Relaxed structures from a DFT study of O on N's site in BN (P63/mmc); at the measured lattice

They can include metastable forms, forms that only their symmetry keeps from distorting, and reference structures, such as a clean host or a free molecule. Many lattices were held, and may come from another functional. Learned potentials proposed many of the starting structures, and made any amorphous part.

A supercell with the defect (84 B, 83 N and 1 O atoms, charge +1), relaxed in r2SCAN:
168
Lattice="-8.764 6.5056 -6.661 -8.764 6.5056 6.661 8.764 6.5056 -6.661" pbc="T T T"
O 0.003 11.586 -11.653
B -1.291 12.333 -11.654
N -1.241 13.745 -11.654
B -6.259 9.385 -8.328
B -3.756 9.383 -8.33
B -1.252 9.382 -8.333
B 1.255 9.382 -8.332
B 3.759 9.383 -8.327
N -5.007 10.107 -8.33
N -2.503 10.107 -8.337
N 0.002 10.107 -8.346
N 2.506 10.107 -8.335
B -5.007 11.552 -8.33
B -2.504 11.551 -8.334
B 0.002 11.552 -8.333
N -6.258 12.275 -8.328
N -3.754 12.275 -8.335
N -1.25 12.275 -8.349
B -6.258 13.72 -8.328
B -3.755 13.721 -8.331
B -1.251 13.723 -8.334
N -5.006 14.444 -8.329
N -2.502 14.444 -8.334
B -5.005 15.889 -8.327
N -6.258 16.612 -8.32
N -6.27 5.079 -4.992
N -3.758 5.083 -4.994
N -1.251 5.084 -4.997
N 1.256 5.084 -4.998
N 3.764 5.083 -4.997
N 6.276 5.079 -4.994
B -7.468 5.827 -4.992
B -4.998 5.81 -4.993
B -2.5 5.808 -4.995
B 0.003 5.807 -4.997
B 2.506 5.808 -4.997
B 5.004 5.81 -4.996
N -7.517 7.239 -4.992
N -5.008 7.249 -4.993
N 5.014 7.249 -4.996
N -2.502 7.252 -4.996
N 0.003 7.252 -4.997
N 2.508 7.252 -4.998
B -8.761 7.98 -4.992
B -6.249 7.976 -4.992
B -3.749 7.977 -4.994
B -1.248 7.976 -4.997
B 1.254 7.976 -4.998
B 3.755 7.977 -4.997
B 6.255 7.976 -4.995
N -8.761 9.412 -4.993
N -6.259 9.414 -4.993
N -3.754 9.419 -4.995
N -1.249 9.421 -4.997
N 1.255 9.421 -4.998
N 3.76 9.419 -4.997
B -10.015 10.14 -4.995
B -7.508 10.14 -4.993
B -5.004 10.142 -4.994
B -2.5 10.144 -4.996
B 0.003 10.144 -4.998
B 2.506 10.144 -4.998
N -10.012 11.584 -4.995
N -7.51 11.584 -4.994
N -5.008 11.587 -4.994
N -2.502 11.589 -4.996
N 0.003 11.59 -4.998
B -8.761 12.304 -4.994
B -6.258 12.308 -4.994
B -3.754 12.311 -4.995
B -1.249 12.313 -4.997
N -8.761 13.756 -4.994
N -6.261 13.758 -4.994
N -3.756 13.758 -4.995
N -1.25 13.759 -4.997
B -10.012 14.468 -4.994
B -7.51 14.468 -4.993
B -5.005 14.477 -4.994
B -2.501 14.481 -4.996
N -10.008 15.934 -4.994
N -7.514 15.934 -4.993
N -5.01 15.927 -4.994
B -8.761 16.598 -4.992
B -6.25 16.642 -4.993
B -2.502 2.879 -1.664
B 0.001 2.88 -1.664
N -3.754 3.601 -1.666
N -1.25 3.602 -1.663
N 1.253 3.602 -1.665
B -6.257 5.046 -1.671
B -3.754 5.046 -1.666
B -1.25 5.047 -1.666
B 1.254 5.047 -1.667
N -7.511 5.77 -1.686
N -5.007 5.769 -1.671
N -2.503 5.77 -1.665
N 0.001 5.77 -1.664
B -7.51 7.217 -1.672
B -5.006 7.215 -1.667
B -2.503 7.214 -1.665
B 0.001 7.214 -1.665
N -8.762 7.938 -1.676
N -6.259 7.938 -1.671
N -3.755 7.938 -1.665
N -1.251 7.938 -1.661
N 1.254 7.938 -1.662
B -11.266 9.385 -1.669
B -8.762 9.385 -1.669
B -6.259 9.385 -1.666
B -3.756 9.383 -1.664
B -1.252 9.382 -1.661
B 1.255 9.382 -1.662
N -12.518 10.107 -1.667
N -10.014 10.107 -1.67
N -7.511 10.107 -1.669
N -5.007 10.107 -1.664
N -2.503 10.107 -1.656
B -15.021 11.551 -1.661
B -12.518 11.552 -1.667
B -10.014 11.553 -1.667
B -7.511 11.553 -1.666
B -5.007 11.552 -1.664
B -2.504 11.551 -1.659
B 0.002 11.552 -1.661
N -13.771 12.275 -1.662
N -11.267 12.275 -1.668
N -8.762 12.276 -1.668
N -6.258 12.275 -1.666
N -3.754 12.275 -1.659
B -13.771 13.721 -1.666
B -11.267 13.72 -1.668
B -8.762 13.72 -1.668
B -6.258 13.72 -1.666
B -3.755 13.721 -1.663
B -1.251 13.723 -1.659
N -15.023 14.444 -1.662
N -12.519 14.444 -1.668
N -10.015 14.444 -1.672
N -7.51 14.444 -1.671
N -5.006 14.444 -1.665
N -2.502 14.444 -1.659
N 0.001 10.107 -1.647
N -1.25 12.275 -1.645
N -2.499 2.908 1.666
B -3.755 3.636 1.664
N -6.256 5.084 1.663
N -3.751 5.081 1.664
B -7.509 5.807 1.663
B -5.004 5.805 1.663
B -2.501 5.802 1.665
N -7.508 7.253 1.663
N -5.002 7.252 1.663
N -2.497 7.252 1.665
B -8.761 7.976 1.663
B -6.257 7.975 1.663
B -3.753 7.971 1.665
N -11.268 9.422 1.665
N -8.761 9.422 1.663
N -6.254 9.422 1.663
N -3.748 9.421 1.665
B -12.515 10.144 1.667
B -10.013 10.145 1.664
B -7.509 10.145 1.663
B -5.007 10.143 1.664
B -2.508 10.136 1.666
N -7.511 5.769 5.015
B -7.51 7.217 5
N -8.762 7.938 5.005
